Relaxed point defects in Al2CO (R-3m)

Each is one defect in a periodic cell, named by the atoms that it adds and removes. Nearby atoms may have rearranged, and its site needn't be the most stable one. Unless it was free, the lattice is the bulk crystal's, which may come from another functional.

One interstitial H atom (Al48C24HO24, charge +1), loosely relaxed in r2SCAN:
97
Lattice="-9.1875 -5.3044 0 -9.1875 5.3044 0 3.0625 -3.5363 -9.7519" pbc="T T T"
Al -9.185 -3.537 -9.746
Al -6.122 -3.533 -9.75
Al -10.722 -0.887 -9.747
O -9.183 -5.305 -8.826
O -6.121 -5.3 -8.833
O -3.066 -5.307 -8.826
O -13.776 -2.655 -8.833
O -10.72 -2.661 -8.826
O -1.534 -2.654 -8.83
O -7.653 -2.649 -8.826
O -4.589 -2.649 -8.829
O 1.521 -2.647 -8.834
O -9.195 -0.001 -8.832
O -6.126 -0.006 -8.833
O -3.059 -0.006 -8.835
Al -6.124 -5.283 -6.958
Al -13.727 -2.621 -6.965
Al 1.476 -2.62 -6.966
Al -6.124 -0.061 -6.965
Al -9.205 -0.009 -6.957
Al -3.044 -0.01 -6.958
Al -9.183 -5.299 -6.942
Al -3.066 -5.301 -6.942
Al -10.716 -2.658 -6.942
Al -1.533 -2.656 -6.943
Al -7.659 -2.65 -6.941
Al -4.587 -2.65 -6.943
C -6.125 1.77 -6.383
C -7.647 -6.176 -6.156
C -12.245 -3.548 -6.157
C -9.186 -3.534 -6.158
C -6.123 -3.523 -6.161
C -3.062 -3.535 -6.158
C -13.79 -0.872 -6.156
C -10.728 -0.889 -6.161
C -7.67 -0.879 -6.157
C -4.579 -0.88 -6.157
C -1.521 -0.888 -6.162
C -9.193 1.757 -6.156
H -6.132 1.775 -5.285
Al -10.697 -4.422 -4.869
Al -7.666 -4.399 -4.868
Al -4.582 -4.399 -4.868
Al -12.243 -1.764 -4.866
Al -9.201 -1.788 -4.867
Al -6.124 -1.778 -4.866
Al -3.049 -1.787 -4.868
Al -0.007 -1.765 -4.867
Al -10.742 0.883 -4.867
Al -15.311 -1.595 -4.842
Al -7.806 0.796 -4.841
Al -4.447 0.799 -4.843
C -9.189 -5.305 -3.579
C -6.125 -5.299 -3.561
C -13.782 -2.654 -3.624
C -10.718 -2.654 -3.577
C -7.657 -2.656 -3.577
C -4.592 -2.656 -3.578
C -1.533 -2.655 -3.577
C -12.25 -0.001 -3.579
C -9.194 -0.006 -3.562
C -6.125 -0.003 -3.625
C -3.057 -0.006 -3.562
C -7.656 2.649 -3.623
Al -12.248 -3.528 -2.797
Al -9.188 -3.538 -2.793
Al -6.124 -3.532 -2.795
Al -16.855 -0.887 -2.797
Al -13.771 -0.887 -2.796
Al -10.724 -0.887 -2.794
Al -7.65 -0.892 -2.796
Al -4.601 -0.893 -2.796
Al -1.527 -0.887 -2.795
Al -12.25 1.767 -2.792
Al -9.191 1.776 -2.796
Al -6.125 1.766 -2.841
O -12.257 -3.531 -0.92
O -9.187 -3.536 -0.912
O -6.123 -3.538 -0.916
O -16.845 -0.89 -0.919
O -13.776 -0.89 -0.919
O -10.717 -0.879 -0.915
O -7.649 -0.88 -0.92
O -4.603 -0.882 -0.92
O -1.534 -0.882 -0.915
O -12.251 1.767 -0.913
O -9.182 1.772 -0.919
O -6.123 1.766 -0.938
Al -7.654 -2.65 0
Al -10.719 -2.647 -0.001
Al -15.309 -0.004 -0.004
Al -6.125 0.003 0.001
Al -3.069 -0.001 -0.004
Al -0.002 -0.001 -0.001
Al -7.649 2.648 -0.006
Al -4.595 2.649 0
Al -10.722 2.652 0

One interstitial H atom (Al48C24HO24, charge -1), relaxed in r2SCAN:
97
Lattice="-9.1875 -5.3044 0 -9.1875 5.3044 0 3.0625 -3.5363 -9.7519" pbc="T T T"
O -7.671 -2.657 -8.852
O -4.689 -2.709 -8.895
O -1.435 -2.704 -8.892
O -13.792 -2.639 -8.851
O -10.718 -2.64 -8.851
O -9.177 -0.015 -8.851
O -3.066 0.115 -8.886
O -9.196 -5.308 -8.84
O -6.137 -5.319 -8.85
O -3.069 -5.299 -8.839
O 1.548 -2.653 -8.85
O -6.115 -0.007 -8.835
H -3.065 -1.769 -7.768
Al -6.114 -5.291 -6.96
Al -13.779 -2.668 -6.958
Al -10.726 -2.667 -6.961
Al -7.639 -2.65 -6.962
Al -4.485 -2.591 -6.993
Al -1.639 -2.59 -6.993
Al 1.515 -2.647 -6.958
Al -3.066 -0.118 -6.989
Al -9.198 0.015 -6.96
Al -9.189 -5.303 -6.945
Al -3.063 -5.302 -6.945
Al -6.123 0 -6.94
C -7.647 -6.178 -6.184
C -12.252 -3.575 -6.202
C -9.177 -3.528 -6.189
C -6.086 -3.513 -6.209
C -13.78 -0.895 -6.184
C -10.72 -0.893 -6.188
C -7.666 -0.876 -6.184
C -9.226 1.793 -6.206
C -6.138 1.775 -6.18
C -3.062 -3.576 -6.091
C -4.629 -0.864 -6.088
C -1.498 -0.86 -6.093
Al -10.728 -4.432 -4.899
Al -7.654 -4.417 -4.896
Al -4.585 -4.406 -4.901
Al -15.313 -1.769 -4.9
Al -12.249 -1.772 -4.895
Al -9.188 -1.768 -4.907
Al -6.109 -1.774 -4.899
Al -0.018 -1.767 -4.901
Al -10.729 0.899 -4.901
Al -7.66 0.887 -4.888
Al -4.587 0.871 -4.892
Al -3.064 -1.769 -4.838
C -9.187 -5.302 -3.585
C -6.124 -5.307 -3.603
C -13.785 -2.659 -3.598
C -10.718 -2.653 -3.611
C -7.654 -2.658 -3.612
C -4.594 -2.659 -3.576
C -1.536 -2.649 -3.577
C -12.247 -0.009 -3.583
C -9.191 0 -3.604
C -6.132 0.004 -3.569
C -3.065 -0.004 -3.567
C -7.656 2.65 -3.598
Al -12.246 -3.533 -2.824
Al -9.188 -3.535 -2.832
Al -6.127 -3.539 -2.824
Al -16.848 -0.882 -2.829
Al -13.778 -0.886 -2.828
Al -10.718 -0.887 -2.827
Al -7.661 -0.891 -2.829
Al -4.604 -0.888 -2.808
Al -1.525 -0.88 -2.807
Al -12.25 1.757 -2.811
Al -9.193 1.77 -2.825
Al -6.128 1.769 -2.813
O -12.224 -3.516 -0.946
O -9.188 -3.53 -0.943
O -6.132 -3.537 -0.931
O -16.866 -0.871 -0.948
O -13.761 -0.873 -0.947
O -10.716 -0.888 -0.932
O -7.663 -0.917 -0.949
O -4.598 -0.912 -0.935
O -1.525 -0.883 -0.92
O -12.251 1.765 -0.931
O -9.208 1.782 -0.947
O -6.125 1.775 -0.895
Al -9.179 -5.301 -0.015
Al -10.719 -2.659 -0.016
Al -4.591 -2.65 -0.013
Al -13.78 -2.648 -0.002
Al -7.666 -2.648 -0.016
Al -15.315 0.017 -0.019
Al -12.258 0 -0.017
Al -9.204 -0.012 -0.019
Al -6.129 -0.004 -0.003
Al -3.046 -0.008 -0.017
Al -10.715 2.643 -0.014
Al -7.659 2.657 0

One interstitial B atom (Al48BC24O24, charge +3), loosely relaxed in r2SCAN:
97
Lattice="-9.1875 -5.3044 0 -9.1875 5.3044 0 3.0625 -3.5363 -9.7519" pbc="T T T"
Al -15.301 -3.53 -9.739
Al -9.196 -3.538 -9.739
Al -10.716 -0.881 -9.744
Al -7.653 -0.895 -9.743
O -4.651 -2.685 -8.895
O -1.476 -2.685 -8.894
O -3.065 0.064 -8.901
O -9.209 -5.316 -8.835
O -6.145 -5.311 -8.832
O -3.068 -5.284 -8.831
O -7.668 -2.669 -8.825
O 1.544 -2.668 -8.824
O -13.777 -2.636 -8.825
O -10.73 -2.637 -8.825
O -9.169 -0.006 -8.83
O -6.103 -0.013 -8.83
Al -4.799 -2.769 -7.085
Al -1.328 -2.769 -7.083
Al -3.064 0.24 -7.088
Al -9.233 -5.328 -6.97
Al -6.172 -5.332 -6.954
Al -3.066 -5.252 -6.967
Al -7.703 -2.678 -6.953
Al 1.578 -2.676 -6.95
Al -13.783 -2.597 -6.951
Al -10.72 -2.599 -6.953
Al -9.143 -0.027 -6.952
Al -6.08 -0.023 -6.965
B -3.064 -1.761 -6.479
C -3.064 -3.349 -6.375
C -4.436 -0.972 -6.363
C -1.691 -0.971 -6.373
C -7.708 -6.215 -6.165
C -9.236 -3.561 -6.17
C -7.608 -0.912 -6.166
C -13.783 -0.827 -6.163
C -10.721 -0.826 -6.169
C -6.078 1.744 -6.162
C -6.183 -3.569 -6.128
C -12.252 -3.469 -6.124
C -9.131 1.736 -6.125
Al -7.69 -4.437 -4.873
Al -12.249 -1.732 -4.873
Al -7.626 0.864 -4.869
Al -4.683 -4.456 -4.83
Al -10.729 -4.33 -4.833
Al -15.312 -1.769 -4.836
Al -9.19 -1.775 -4.839
Al -6.201 -1.829 -4.834
Al 0.074 -1.826 -4.832
Al -10.634 0.843 -4.829
Al -4.582 0.976 -4.829
Al -3.062 -1.774 -4.463
C -9.194 -5.306 -3.638
C -6.129 -5.309 -3.571
C -13.781 -2.651 -3.568
C -10.717 -2.651 -3.581
C -7.661 -2.662 -3.582
C -4.597 -2.663 -3.571
C -1.53 -2.66 -3.571
C -12.248 0 -3.636
C -9.185 -0.007 -3.572
C -6.125 -0.004 -3.626
C -3.063 -0.002 -3.559
C -7.654 2.647 -3.569
Al -12.244 -3.519 -2.782
Al -9.186 -3.538 -2.79
Al -6.143 -3.544 -2.779
Al -16.848 -0.877 -2.798
Al -13.775 -0.884 -2.795
Al -10.724 -0.893 -2.793
Al -7.661 -0.892 -2.797
Al -4.646 -0.864 -2.768
Al -1.478 -0.86 -2.765
Al -12.251 1.704 -2.758
Al -9.178 1.757 -2.782
Al -6.128 1.767 -2.789
O -12.224 -3.534 -0.932
O -9.186 -3.544 -0.924
O -6.125 -3.526 -0.921
O -16.868 -0.859 -0.94
O -13.758 -0.863 -0.938
O -10.732 -0.887 -0.927
O -7.66 -0.904 -0.939
O -4.596 -0.906 -0.93
O -1.516 -0.885 -0.919
O -12.25 1.759 -0.913
O -9.214 1.775 -0.932
O -6.127 1.762 -0.915
Al -10.719 -2.663 -0.002
Al -13.768 -2.646 -0.033
Al -7.665 -2.648 -0.001
Al -15.313 0.031 -0.047
Al -9.216 -0.017 -0.046
Al -6.132 -0.015 -0.017
Al -3.035 -0.014 -0.037
Al -7.672 2.662 -0.034

One interstitial B atom (Al48BC24O24, charge +1), loosely relaxed in r2SCAN:
97
Lattice="-9.1875 -5.3044 0 -9.1875 5.3044 0 3.0625 -3.5363 -9.7519" pbc="T T T"
O -9.152 -5.282 -8.887
O -3.075 -5.349 -8.885
O -4.626 -2.674 -8.902
O -1.497 -2.662 -8.901
O -9.18 -0.004 -8.85
O -6.151 0.013 -8.885
O -3.066 0.041 -8.906
O -6.135 -5.306 -8.849
O -10.731 -2.651 -8.845
O -7.655 -2.665 -8.846
O 1.537 -2.651 -8.844
O -13.787 -2.648 -8.846
Al -4.722 -2.728 -7.084
Al -1.404 -2.724 -7.084
Al -3.064 0.153 -7.086
Al -9.238 -5.331 -7.008
Al -6.148 -5.32 -6.965
Al -3.065 -5.251 -7.008
Al -7.676 -2.666 -6.966
Al 1.555 -2.663 -6.963
Al -13.782 -2.626 -6.963
Al -10.72 -2.626 -6.966
Al -9.163 -0.013 -6.966
Al -6.072 -0.028 -7.006
C -3.063 -3.437 -6.307
B -3.063 -1.764 -6.284
C -4.503 -0.935 -6.298
C -1.622 -0.93 -6.304
C -7.693 -6.197 -6.189
C -9.212 -3.557 -6.195
C -6.155 -3.555 -6.16
C -12.25 -3.497 -6.157
C -13.773 -0.85 -6.189
C -7.62 -0.894 -6.193
C -10.727 -0.848 -6.194
C -6.099 1.745 -6.188
C -9.156 1.752 -6.164
Al -10.717 -4.397 -4.883
Al -7.678 -4.434 -4.903
Al -4.616 -4.439 -4.879
Al -15.312 -1.77 -4.874
Al -9.188 -1.771 -4.882
Al -6.153 -1.781 -4.879
Al 0.022 -1.779 -4.881
Al -12.25 -1.748 -4.903
Al -10.703 0.871 -4.883
Al -7.639 0.872 -4.9
Al -4.594 0.908 -4.875
Al -3.072 -1.772 -4.377
C -9.179 -5.297 -3.614
C -6.12 -5.313 -3.606
C -13.787 -2.663 -3.6
C -10.713 -2.661 -3.61
C -7.655 -2.652 -3.609
C -12.251 -0.017 -3.613
C -9.196 -0.001 -3.612
C -6.142 0.004 -3.604
C -7.663 2.657 -3.602
C -4.602 -2.662 -3.523
C -1.533 -2.657 -3.528
C -3.069 0.004 -3.521
Al -6.148 -3.555 -2.809
Al -12.247 -3.514 -2.806
Al -9.179 -3.532 -2.819
Al -16.841 -0.878 -2.823
Al -13.779 -0.897 -2.822
Al -10.717 -0.896 -2.828
Al -7.672 -0.885 -2.824
Al -4.665 -0.852 -2.752
Al -1.469 -0.846 -2.76
Al -12.253 1.688 -2.75
Al -9.175 1.758 -2.809
Al -6.139 1.772 -2.814
O -16.861 -0.867 -0.952
O -10.698 -0.874 -0.959
O -7.665 -0.902 -0.952
O -6.135 -3.564 -0.947
O -12.23 -3.523 -0.942
O -9.187 -3.533 -0.938
O -13.767 -0.873 -0.949
O -4.606 -0.896 -0.918
O -1.537 -0.863 -0.929
O -12.25 1.75 -0.909
O -9.2 1.768 -0.943
O -6.129 1.77 -0.938
Al -15.316 0.013 -0.056
Al -9.203 -0.011 -0.056
Al -9.187 -5.295 -0.004
Al -7.663 -2.66 -0.019
Al -13.768 -2.642 -0.031
Al -10.71 -2.648 -0.019
Al -12.244 -0.006 -0.006
Al -6.137 -0.012 -0.015
Al -3.047 0 -0.044
Al -13.79 2.639 -0.005
Al -10.719 2.649 -0.005
Al -7.67 2.661 -0.033

One interstitial B atom (Al48BC24O24, charge +2, atomic moments summing to 0.5 μB), loosely relaxed in r2SCAN:
97
Lattice="-9.1875 -5.3044 0 -9.1875 5.3044 0 3.0625 -3.5363 -9.7519" pbc="T T T"
Al -15.305 -3.529 -9.741
Al -9.19 -3.541 -9.742
Al -10.722 -0.888 -9.744
Al -7.654 -0.891 -9.744
O -9.182 -5.302 -8.854
O -3.072 -5.315 -8.851
O -4.639 -2.678 -8.893
O -1.487 -2.673 -8.892
O -6.126 -0.001 -8.85
O -3.066 0.052 -8.897
O -6.14 -5.308 -8.835
O -7.661 -2.668 -8.83
O 1.541 -2.66 -8.828
O -13.78 -2.642 -8.83
O -10.731 -2.644 -8.829
O -9.174 -0.004 -8.833
Al -4.76 -2.748 -7.077
Al -1.366 -2.747 -7.077
Al -3.064 0.196 -7.08
Al -9.236 -5.331 -6.98
Al -6.163 -5.326 -6.953
Al -3.066 -5.25 -6.979
Al -7.691 -2.673 -6.954
Al 1.567 -2.671 -6.95
Al -13.781 -2.61 -6.951
Al -10.721 -2.611 -6.953
Al -9.151 -0.02 -6.953
Al -6.075 -0.026 -6.977
B -3.064 -1.763 -6.372
C -3.063 -3.397 -6.329
C -4.473 -0.951 -6.318
C -1.653 -0.949 -6.324
C -7.701 -6.208 -6.172
C -9.226 -3.559 -6.177
C -7.613 -0.904 -6.174
C -13.78 -0.837 -6.171
C -10.724 -0.835 -6.177
C -6.087 1.745 -6.169
C -6.169 -3.561 -6.138
C -12.251 -3.485 -6.134
C -9.144 1.744 -6.138
Al -10.723 -4.37 -4.852
Al -7.685 -4.435 -4.884
Al -15.313 -1.769 -4.85
Al -9.189 -1.773 -4.855
Al -6.171 -1.802 -4.852
Al 0.043 -1.8 -4.851
Al -12.249 -1.739 -4.885
Al -10.673 0.86 -4.851
Al -7.632 0.868 -4.881
Al -4.644 -4.443 -4.85
Al -4.587 0.936 -4.847
Al -3.066 -1.772 -4.415
C -9.184 -5.301 -3.617
C -6.125 -5.31 -3.585
C -13.783 -2.657 -3.58
C -10.715 -2.655 -3.591
C -7.657 -2.658 -3.591
C -12.248 -0.011 -3.617
C -9.19 -0.004 -3.588
C -6.135 0.002 -3.607
C -7.658 2.651 -3.581
C -4.597 -2.661 -3.54
C -1.534 -2.657 -3.542
C -3.065 -0.002 -3.533
Al -12.244 -3.518 -2.791
Al -9.183 -3.535 -2.798
Al -6.144 -3.549 -2.789
Al -16.843 -0.879 -2.804
Al -13.778 -0.89 -2.803
Al -10.719 -0.894 -2.803
Al -7.666 -0.889 -2.804
Al -4.657 -0.857 -2.752
Al -1.471 -0.852 -2.753
Al -9.178 1.758 -2.791
Al -6.132 1.771 -2.797
Al -12.251 1.694 -2.746
O -12.226 -3.53 -0.933
O -9.186 -3.538 -0.924
O -6.129 -3.543 -0.928
O -16.863 -0.864 -0.94
O -13.762 -0.868 -0.938
O -10.717 -0.881 -0.935
O -7.663 -0.902 -0.939
O -4.601 -0.9 -0.917
O -1.526 -0.875 -0.915
O -12.25 1.755 -0.903
O -9.208 1.772 -0.933
O -6.127 1.765 -0.921
Al -10.715 -2.656 -0.004
Al -7.663 -2.653 -0.003
Al -13.768 -2.644 -0.027
Al -15.314 0.022 -0.046
Al -9.21 -0.014 -0.045
Al -6.135 -0.013 -0.011
Al -3.041 -0.007 -0.035
Al -7.671 2.661 -0.029

One interstitial F atom (Al108C54FO54, charge -1), relaxed in r2SCAN:
217
Lattice="-3.0625 -8.8407 -9.7519 -1.5312 -9.7247 9.7519 -9.1875 10.6088 0" pbc="T T T"
Al -3.062 -8.842 -9.745
O -4.594 -7.96 -8.821
O -6.146 -5.333 -8.829
O -7.693 -2.657 -8.83
Al -4.593 -7.959 -6.933
Al -6.12 -5.296 -6.939
Al -3.063 -5.296 -6.922
Al -10.717 -2.651 -6.931
Al -7.646 -2.654 -6.939
Al -12.25 -0.002 -6.93
Al -9.186 -0.001 -6.937
Al -10.72 2.652 -6.937
C -6.125 -8.843 -6.156
C -3.062 -8.843 -6.156
C -7.653 -6.187 -6.162
C -4.595 -6.193 -6.159
C -9.184 -3.534 -6.16
C -6.111 -3.529 -6.161
C -10.719 -0.883 -6.156
C -7.659 -0.885 -6.162
C -9.189 1.767 -6.164
C -10.718 4.417 -6.163
Al -4.594 -9.727 -4.859
Al -9.186 -7.072 -4.872
Al -6.124 -7.067 -4.872
Al -3.06 -7.066 -4.867
Al -10.717 -4.423 -4.87
Al -7.643 -4.414 -4.874
Al -4.582 -4.409 -4.868
Al -1.542 -4.41 -4.87
Al -12.252 -1.768 -4.86
Al -9.179 -1.768 -4.872
Al -6.11 -1.764 -4.87
Al -10.711 0.887 -4.871
Al -7.652 0.881 -4.867
Al -9.189 3.541 -4.873
C -4.594 -13.259 -3.566
C -6.124 -10.611 -3.566
C -3.065 -10.611 -3.565
C -7.663 -7.955 -3.587
C -4.595 -7.959 -3.576
C -12.251 -5.31 -3.588
C -9.192 -5.305 -3.582
C -6.128 -5.305 -3.575
C -3.062 -5.316 -3.551
C -10.72 -2.652 -3.575
C -7.656 -2.652 -3.576
C -9.183 0.003 -3.587
C -6.131 0.005 -3.553
C -10.712 2.653 -3.587
C -7.654 2.655 -3.579
C -9.186 5.306 -3.577
C -4.594 -2.655 -3.55
Al -7.666 -11.49 -2.804
Al -4.595 -11.493 -2.78
Al -9.191 -8.841 -2.804
Al -6.134 -8.836 -2.804
Al -3.054 -8.835 -2.804
Al -10.722 -6.193 -2.806
Al -7.662 -6.188 -2.806
Al -4.597 -6.189 -2.8
Al -12.25 -3.547 -2.805
Al -9.186 -3.538 -2.807
Al -6.126 -3.537 -2.796
Al -3.062 -3.545 -2.788
Al -10.709 -0.879 -2.805
Al -7.656 -0.884 -2.798
Al -4.599 -0.883 -2.788
Al -9.183 1.77 -2.804
Al -6.124 1.77 -2.798
Al -10.713 4.419 -2.799
Al -7.655 4.423 -2.804
O -4.594 -16.803 -0.906
O -6.123 -14.195 -0.935
O -7.7 -11.466 -0.936
O -9.198 -8.84 -0.914
O -6.172 -8.818 -0.936
O -3.017 -8.816 -0.935
O -10.72 -6.204 -0.92
O -7.671 -6.182 -0.919
O -4.6 -6.176 -0.911
O -12.254 -3.588 -0.937
O -9.179 -3.543 -0.918
O -6.128 -3.537 -0.905
O -3.059 -3.538 -0.899
O -10.674 -0.854 -0.937
O -7.644 -0.884 -0.912
O -4.591 -0.888 -0.901
O -1.529 -0.887 -0.9
O -9.175 1.775 -0.913
O -6.12 1.772 -0.907
O -3.065 1.756 -0.913
O -10.702 4.43 -0.912
O -7.653 4.425 -0.912
O -9.184 7.073 -0.908
O -4.593 -11.492 -0.847
Al -6.13 -15.916 0.004
Al -7.698 -13.286 -0.008
Al -4.593 -13.284 0.014
Al -9.194 -10.614 0.001
Al -6.147 -10.597 0.015
Al -3.04 -10.598 0.013
Al -10.72 -7.962 0.005
Al -7.659 -7.954 0.001
Al -4.596 -7.908 -0.005
Al -12.247 -5.308 0.002
Al -9.188 -5.317 0.008
Al -6.135 -5.298 0.016
Al -3.055 -5.297 0.013
Al -10.676 -2.678 -0.009
Al -7.648 -2.65 0.015
Al -4.591 -2.654 0.014
Al -1.528 -2.652 0.012
Al -9.181 -0.003 0.002
Al -6.122 -0.002 0.007
Al -3.061 -0.003 0.01
Al -4.595 2.642 0.012
Al -10.717 2.659 0.003
Al -7.654 2.653 0.009
Al -9.185 5.306 0.009
Al -6.135 5.307 0.01
Al -7.657 7.955 0.007
O -4.595 -15.026 0.935
O -6.307 -12.479 0.877
O -10.72 -9.729 0.927
O -7.657 -9.726 0.932
O -4.596 -9.517 0.876
O -12.251 -7.078 0.927
O -9.188 -7.08 0.926
O -6.145 -7.041 0.924
O -3.047 -7.038 0.922
O -10.699 -4.453 0.92
O -7.659 -4.421 0.93
O -4.594 -4.416 0.934
O -1.525 -4.416 0.934
O -12.067 -1.873 0.875
O -9.153 -1.774 0.923
O -6.119 -1.771 0.932
O -3.06 -1.77 0.936
O -10.718 0.884 0.931
O -7.652 0.884 0.926
O -4.595 0.879 0.931
O -9.181 3.538 0.928
O -6.128 3.536 0.929
O -7.661 6.188 0.932
O -9.185 8.838 0.933
F -4.59 -11.496 1.849
Al -6.084 -12.353 2.793
Al -3.104 -12.353 2.793
Al -4.594 -9.772 2.793
Al -7.649 -9.729 2.829
Al -9.189 -7.073 2.815
Al -6.122 -7.08 2.815
Al -3.067 -7.081 2.814
Al -10.723 -4.412 2.812
Al -7.66 -4.422 2.818
Al -4.594 -4.423 2.822
Al -1.53 -4.422 2.822
Al -9.198 -1.77 2.813
Al -6.127 -1.77 2.818
Al -3.063 -1.771 2.823
Al -10.725 0.878 2.828
Al -7.655 0.885 2.813
Al -4.591 0.885 2.816
Al -9.184 3.535 2.815
Al -6.121 3.539 2.816
C -7.66 -7.953 3.592
C -4.594 -7.972 3.588
C -9.193 -5.304 3.591
C -6.127 -5.307 3.593
C -3.061 -5.308 3.596
C -7.66 -2.653 3.59
C -4.595 -2.654 3.597
C -1.531 -2.654 3.599
C -10.733 -2.645 3.59
C -9.182 0 3.589
C -6.123 0.001 3.587
C -10.715 2.654 3.587
C -7.652 2.653 3.589
C -9.185 5.304 3.596
C -4.594 -13.292 3.676
C -6.152 -10.593 3.673
C -3.035 -10.593 3.675
Al -4.594 -11.493 4.912
Al -6.122 -8.856 4.883
Al -3.065 -8.856 4.883
Al -7.657 -6.193 4.88
Al -4.594 -6.205 4.879
Al -1.534 -6.202 4.88
Al -9.2 -3.531 4.877
Al -6.13 -3.54 4.882
Al -3.062 -3.54 4.894
Al -10.733 -0.88 4.883
Al -7.662 -0.884 4.878
Al -4.6 -0.882 4.881
Al -9.192 1.765 4.885
C -3.064 -12.378 6.2
C -4.594 -9.73 6.198
C -6.123 -7.075 6.175
C -3.061 -7.08 6.168
C -7.656 -4.42 6.172
C -4.593 -4.421 6.177
C -9.189 -1.768 6.173
C -6.13 -1.766 6.164
C -10.711 0.886 6.2
C -7.657 0.881 6.169
Al -6.126 -5.307 6.945
Al -3.064 -5.316 6.947
Al -7.66 -2.651 6.945
Al -3.057 -10.608 6.963
Al -4.593 -7.962 6.952
Al -1.531 -7.958 6.956
Al -10.719 -2.652 6.954
Al -9.186 -0.002 6.954
O -6.136 -5.311 8.835
O -7.671 -2.65 8.833
O -9.186 -0.006 8.844

One interstitial Na atom (Al48C24NaO24, charge +1), loosely relaxed in r2SCAN:
97
Lattice="-9.1875 -5.3044 0 -9.1875 5.3044 0 3.0625 -3.5363 -9.7519" pbc="T T T"
Al -10.649 -6.184 -9.692
Al -7.622 -6.161 -9.74
Al -4.565 -6.245 -9.688
Al -12.251 -3.574 -9.74
Al -9.191 -3.531 -9.731
Al -6.169 -3.467 -9.686
Al 0.047 -3.481 -9.689
Al -10.749 -0.941 -9.696
Al -7.695 -0.857 -9.736
Al -4.673 -0.867 -9.679
Al -6.126 1.772 -9.722
O -9.146 -5.259 -8.816
O -6.113 -5.28 -8.817
Na -3.076 -3.52 -8.754
O -13.801 -2.706 -8.804
O -10.711 -2.71 -8.819
O -7.72 -2.621 -8.806
O 1.596 -2.638 -8.803
O -9.199 0.006 -8.804
O -3.071 -0.027 -8.805
O -6.172 0.051 -8.79
O -3.061 -5.669 -8.727
O -1.204 -2.472 -8.731
O -4.927 -2.447 -8.71
Al -3.065 -5.394 -6.908
Al -9.179 -5.288 -6.942
Al -6.128 -5.286 -6.946
Al -13.791 -2.654 -6.929
Al -10.725 -2.664 -6.948
Al -7.674 -2.641 -6.928
Al -4.684 -2.593 -6.89
Al -1.433 -2.601 -6.916
Al 1.547 -2.644 -6.928
Al -9.191 0.001 -6.926
Al -6.135 0.016 -6.899
Al -3.062 -0.001 -6.929
C -3.057 -3.523 -6.302
C -7.655 -6.177 -6.162
C -12.251 -3.53 -6.161
C -9.196 -3.529 -6.149
C -6.158 -3.541 -6.121
C -13.808 -0.887 -6.133
C -10.706 -0.901 -6.13
C -7.654 -0.873 -6.1
C -1.52 -0.856 -6.131
C -4.606 -0.847 -6.07
C -9.164 1.766 -6.126
C -6.126 1.769 -6.086
Al -10.699 -4.422 -4.866
Al -7.665 -4.424 -4.865
Al -4.608 -4.441 -4.871
Al -9.242 -1.796 -4.9
Al -6.158 -1.83 -4.865
Al -3.012 -1.786 -4.917
Al -15.314 -1.711 -4.904
Al -10.721 0.88 -4.871
Al -7.733 0.933 -4.885
Al -4.513 0.932 -4.894
Al -12.242 -1.779 -4.846
Al 0.019 -1.735 -4.847
C -9.182 -5.304 -3.56
C -6.128 -5.327 -3.568
C -7.657 -2.68 -3.59
C -4.6 -2.692 -3.626
C -13.745 -2.648 -3.594
C -10.704 -2.642 -3.566
C -1.553 -2.643 -3.594
C -12.255 0.004 -3.592
C -9.218 0.026 -3.595
C -3.031 0.025 -3.601
C -7.685 2.669 -3.591
C -6.13 -0.012 -3.239
Al -7.81 -0.96 -2.856
Al -4.449 -0.969 -2.887
Al -6.123 1.924 -2.867
Al -6.127 -3.567 -2.793
Al -12.221 -3.527 -2.781
Al -9.188 -3.542 -2.78
Al -16.848 -0.879 -2.773
Al -13.775 -0.883 -2.79
Al -10.73 -0.871 -2.789
Al -1.527 -0.878 -2.789
Al -12.255 1.761 -2.799
Al -9.217 1.789 -2.791
Al -6.116 -0.005 -1.347
O -6.128 -3.599 -0.94
O -12.181 -3.503 -0.932
O -9.159 -3.521 -0.901
O -16.854 -0.908 -0.895
O -13.777 -0.914 -0.91
O -7.655 -0.872 -0.896
O -4.586 -0.894 -0.911
O -1.55 -0.862 -0.906
O -10.704 -0.845 -0.908
O -12.282 1.78 -0.914
O -9.251 1.817 -0.933
O -6.115 1.763 -0.902
